Relaxed crystal structures

Mn4GeAs (P4mm), relaxed in r2SCAN:
{"group": "P4mm", "cell": {"a": 3.847, "c": 6.332}, "sites": [["Mn", "2c", 0.5, 0, 0], ["Mn", "1a", 0, 0, 0.3262], ["Mn", "1b", 0.5, 0.5, 0.6659], ["Ge", "1b", 0.5, 0.5, 0.2678], ["As", "1a", 0, 0, 0.7262]]}

Mn4GeSb (P4mm), relaxed in r2SCAN:
{"group": "P4mm", "cell": {"a": 3.999, "c": 6.493}, "sites": [["Mn", "2c", 0.5, 0, 0], ["Mn", "1a", 0, 0, 0.2918], ["Mn", "1b", 0.5, 0.5, 0.6554], ["Ge", "1b", 0.5, 0.5, 0.2561], ["Sb", "1a", 0, 0, 0.7065]]}

Mn4GeSi (P4mm), relaxed in r2SCAN:
{"group": "P4mm", "cell": {"a": 3.668, "c": 6.34}, "sites": [["Mn", "2c", 0.5, 0, 0], ["Mn", "1a", 0, 0, 0.3551], ["Mn", "1b", 0.5, 0.5, 0.6681], ["Ge", "1b", 0.5, 0.5, 0.2673], ["Si", "1a", 0, 0, 0.7505]]}

Mn17Ge3As4 (P4mm), relaxed in r2SCAN:
{"group": "P4mm", "cell": {"a": 7.616, "c": 6.444}, "sites": [["Mn", "4e", 0.2492, 0, 0], ["Mn", "4f", 0.2477, 0.5, -0.0065], ["Mn", "4d", 0.2487, 0.2487, 0.334], ["Mn", "1a", 0, 0, 0.6812], ["Mn", "2c", 0.5, 0, 0.6512], ["Mn", "1b", 0.5, 0.5, 0.6471], ["Mn", "1a", 0, 0, 0.2811], ["Ge", "2c", 0.5, 0, 0.2619], ["Ge", "1b", 0.5, 0.5, 0.2545], ["As", "4d", 0.2487, 0.2487, 0.7306]]}

Mn5Ge3 (P63/mcm), relaxed in revTPSS:
{"group": "P6_3/mcm", "cell": {"a": 7.058, "c": 4.901}, "sites": [["Mn", "4d", "1/3", "2/3", 0], ["Mn", "6g", 0.2423, 0, 0.25], ["Ge", "6g", 0.6041, 0, 0.25]]}
